Relaxed structures: I4/m Nb5Te4(110) on Fm-3m TiC(100)

4 cells of Nb5Te4(110) on 12 of TiC(100), with [1-13] along [011]; the film is strained by +4.4% and −0.2% in the plane and −1.0% along its normal. The learned potential PET-MAD placed the film on the substrate, for up to three pairs of terminations. DFT then relaxed up to 6 Å on each side of the interface, with the rest of the substrate held and the rest of the film rigid, and the same atoms of each slab alone.

The interface (72 C, 40 Nb, 32 Te and 72 Ti atoms), relaxed in r2SCAN+rVV10:
216
Lattice="9.1767 0 0 0 12.2356 0 0 0 38.4" pbc="T T F"
C -0.001 0 6.583
C 3.058 0 6.583
C 6.117 0 6.583
C -0.001 3.059 6.583
C 3.058 3.059 6.583
C 6.117 3.059 6.583
C -0.001 6.118 6.583
C 3.058 6.118 6.583
C 6.117 6.118 6.583
C -0.001 9.177 6.583
C 3.058 9.177 6.583
C 6.117 9.177 6.583
Ti 1.528 1.53 6.684
Ti 4.587 1.53 6.684
Ti 7.646 1.53 6.684
Ti 1.528 4.589 6.684
Ti 4.587 4.589 6.684
Ti 7.646 4.589 6.684
Ti 1.528 7.648 6.684
Ti 4.587 7.648 6.684
Ti 7.646 7.648 6.684
Ti 1.528 10.707 6.684
Ti 4.587 10.707 6.684
Ti 7.646 10.707 6.684
Ti 3.058 0.002 8.773
Ti 6.117 0.002 8.773
Ti 9.176 0.002 8.773
C 1.528 1.529 8.756
C 4.587 1.529 8.756
C 7.645 1.529 8.756
Ti 3.058 3.061 8.773
Ti 6.117 3.061 8.773
Ti 9.176 3.061 8.773
C 1.528 4.588 8.756
C 4.587 4.588 8.756
C 7.645 4.588 8.756
Ti 3.058 6.12 8.773
Ti 6.117 6.12 8.773
Ti 9.176 6.12 8.773
C 1.528 7.647 8.756
C 4.587 7.647 8.756
C 7.645 7.647 8.756
Ti 3.058 9.178 8.773
Ti 6.117 9.178 8.773
Ti 9.176 9.178 8.773
C 1.528 10.706 8.756
C 4.587 10.706 8.756
C 7.645 10.706 8.756
C 0 -0.001 10.909
C 3.058 -0.001 10.909
C 6.117 -0.001 10.909
Ti 1.528 1.532 10.917
Ti 4.587 1.532 10.917
Ti 7.646 1.532 10.917
C 0 3.058 10.909
C 3.058 3.058 10.909
C 6.117 3.058 10.909
Ti 1.528 4.591 10.917
Ti 4.587 4.591 10.917
Ti 7.646 4.591 10.917
C 0 6.117 10.909
C 3.058 6.117 10.909
C 6.117 6.117 10.909
Ti 1.528 7.649 10.917
Ti 4.587 7.649 10.917
Ti 7.646 7.649 10.917
C 0 9.176 10.909
C 3.058 9.176 10.909
C 6.117 9.176 10.909
Ti 1.528 10.708 10.917
Ti 4.587 10.708 10.917
Ti 7.646 10.708 10.917
Ti 0.001 0.001 13.067
Ti 3.064 0.001 13.067
C 1.529 1.528 13.078
C 4.588 1.528 13.077
C 7.65 1.528 13.091
Ti 0.001 3.057 13.062
Ti 3.056 3.059 13.066
Ti 6.118 3.059 13.062
C 1.526 4.588 13.091
C 4.585 4.589 13.076
C 7.646 4.594 13.076
Ti 0.002 6.119 13.066
Ti 3.056 6.12 13.066
Ti 6.115 6.118 13.065
C 1.537 7.65 13.093
C 4.582 7.648 13.094
C 7.649 7.65 13.081
Ti 0.002 9.176 13.066
Ti 3.062 9.174 13.066
Ti 6.118 9.181 13.072
C 1.532 10.705 13.09
C 4.595 10.708 13.091
C 7.648 10.703 13.086
Ti 6.121 12.232 13.067
Ti 1.523 1.534 15.204
Ti 4.602 1.526 15.194
Ti 7.652 1.529 15.205
C 3.045 3.071 15.242
C 6.126 3.052 15.235
Ti 1.523 4.588 15.202
Ti 4.57 4.594 15.197
Ti 7.65 4.583 15.192
C 0.017 6.122 15.249
C 6.102 6.131 15.24
Ti 1.543 7.636 15.224
Ti 4.584 7.647 15.212
Ti 7.645 7.648 15.203
Ti 1.548 10.704 15.195
Ti 4.604 10.701 15.223
Ti 7.651 10.711 15.213
C 3.068 12.224 15.249
C 0.001 0 15.262
C 6.129 0.002 15.267
C -0.001 3.055 15.255
C 3.049 6.107 15.267
C 0.013 9.171 15.259
C 3.072 9.184 15.251
C 6.108 9.171 15.267
Ti 3.061 0.052 17.29
C 4.55 1.567 17.329
Ti 0.017 3.05 17.337
Ti 3.052 3.041 17.301
Ti 6.086 3.097 17.28
C 7.637 4.647 17.304
Ti 6.105 6.11 17.288
Ti 9.154 6.122 17.314
Ti 3.094 9.185 17.316
Ti 6.147 9.157 17.347
Ti 9.148 9.178 17.295
Ti 0.017 12.226 17.324
Ti 6.133 12.233 17.348
C 1.553 1.511 17.377
C 4.59 4.558 17.384
Ti 3.072 6.072 17.364
C 7.626 7.647 17.388
C 7.663 10.674 17.394
C 1.632 7.668 17.516
C 1.508 10.734 17.456
C 7.668 1.537 17.624
C 1.47 4.554 17.64
C 4.538 7.612 17.563
C 4.669 10.728 17.575
Te 2.277 10.436 19.713
Nb 7.684 1.71 19.829
Te 7.144 4.403 19.754
Nb 3.102 7.745 19.785
Te 4.887 1.342 19.887
Te 0.183 7.378 19.923
Nb 5.045 10.723 19.929
Nb 0.771 4.516 19.982
Te 3.547 4.967 20.548
Te 7.938 11.124 20.535
Te 1.2 1.8 20.65
Te 5.795 7.99 20.636
Nb 3.207 12.196 21.704
Nb 7.738 6.126 21.847
Nb 0.826 9.445 21.764
Nb 5.569 3.312 21.852
Nb 1.549 6.454 22.23
Nb 3.724 9.402 22.219
Nb 6.116 0.347 22.28
Nb 8.383 3.346 22.265
Nb 8.942 0.407 22.742
Nb 2.089 3.661 22.718
Nb 4.386 6.562 22.736
Nb 6.636 9.753 22.738
Te 4.046 1.857 23.77
Te 8.639 8.008 23.809
Te 1.771 11.049 23.876
Te 6.336 4.956 23.978
Nb 6.836 2.138 24.367
Nb 9.13 5.196 24.367
Nb 2.248 8.255 24.367
Nb 4.542 11.314 24.367
Te 0.501 2.37 24.755
Te 2.795 5.429 24.755
Te 5.089 8.488 24.755
Te 7.384 11.547 24.755
Te 5.915 2.884 26.912
Te 8.209 5.943 26.912
Te 1.327 9.002 26.912
Te 3.621 12.06 26.912
Nb 6.457 0.066 27.298
Nb 8.751 3.125 27.298
Nb 1.869 6.184 27.298
Nb 4.163 9.243 27.298
Te 0.072 0.324 27.776
Te 2.367 3.383 27.776
Te 4.661 6.442 27.776
Te 6.955 9.501 27.776
Nb 4.337 1.684 28.948
Nb 6.631 4.743 28.948
Nb 8.925 7.802 28.948
Nb 2.042 10.861 28.948
Nb 7.25 1.868 29.357
Nb 0.367 4.927 29.357
Nb 2.662 7.986 29.357
Nb 4.956 11.045 29.357
Nb 0.96 2.054 29.877
Nb 3.254 5.113 29.877
Nb 5.548 8.172 29.877
Nb 7.842 11.231 29.877
Te 2.909 0.37 31.119
Te 5.204 3.429 31.119
Te 7.498 6.488 31.119
Te 0.615 9.547 31.119
Nb 5.721 0.625 31.252
Nb 8.015 3.684 31.252
Nb 1.133 6.743 31.252
Nb 3.427 9.802 31.252
Te 8.473 0.925 31.957
Te 1.59 3.984 31.957
Te 3.884 7.043 31.957
Te 6.179 10.101 31.957

The strained slab of I4/m Nb5Te4(110) alone (40 Nb and 32 Te atoms), relaxed in r2SCAN+rVV10:
72
Lattice="9.1767 0 0 0 12.2356 0 0 0 25.92" pbc="T T F"
Te 7.108 4.412 6.618
Te 2.52 10.53 6.617
Te 4.979 1.188 6.907
Te 0.39 7.306 6.907
Nb 7.705 1.807 7.582
Nb 0.578 4.471 7.634
Nb 3.116 7.926 7.58
Nb 5.166 10.589 7.633
Te 3.486 4.948 7.771
Te 8.074 11.066 7.771
Te 1.322 1.754 8.021
Te 5.91 7.872 8.021
Nb 5.768 3.274 8.904
Nb 1.181 9.391 8.903
Nb 7.906 5.93 8.954
Nb 3.318 12.048 8.953
Nb 6.163 0.359 9.505
Nb 1.575 6.478 9.505
Nb 8.452 3.263 9.683
Nb 3.864 9.38 9.683
Nb 8.921 0.385 10.029
Nb 2.121 3.741 10.025
Nb 4.334 6.501 10.03
Nb 6.709 9.859 10.025
Te 4.151 1.853 10.953
Te 8.739 7.971 10.953
Te 6.436 4.883 11.162
Te 1.848 11 11.161
Nb 6.907 2.111 11.709
Nb 0.024 5.17 11.709
Nb 2.318 8.229 11.709
Nb 4.612 11.288 11.709
Te 0.572 2.344 12.096
Te 2.866 5.403 12.096
Te 5.16 8.462 12.096
Te 7.454 11.521 12.096
Te 5.986 2.858 14.253
Te 8.28 5.917 14.253
Te 1.397 8.975 14.253
Te 3.691 12.034 14.253
Nb 6.528 0.04 14.639
Nb 8.822 3.099 14.639
Nb 1.939 6.158 14.639
Nb 4.234 9.217 14.639
Te 0.143 0.298 15.117
Te 2.437 3.357 15.117
Te 4.731 6.415 15.117
Te 7.025 9.474 15.117
Nb 4.407 1.658 16.289
Nb 6.701 4.717 16.289
Nb 8.995 7.776 16.289
Nb 2.113 10.835 16.289
Nb 7.32 1.842 16.699
Nb 0.438 4.901 16.699
Nb 2.732 7.96 16.699
Nb 5.026 11.019 16.699
Nb 1.03 2.028 17.218
Nb 3.324 5.087 17.218
Nb 5.618 8.146 17.218
Nb 7.912 11.204 17.218
Te 2.98 0.344 18.46
Te 5.274 3.403 18.46
Te 7.568 6.462 18.46
Te 0.686 9.521 18.46
Nb 5.791 0.599 18.593
Nb 8.086 3.658 18.593
Nb 1.203 6.717 18.593
Nb 3.497 9.776 18.593
Te 8.543 0.899 19.298
Te 1.661 3.957 19.298
Te 3.955 7.016 19.298
Te 6.249 10.075 19.298
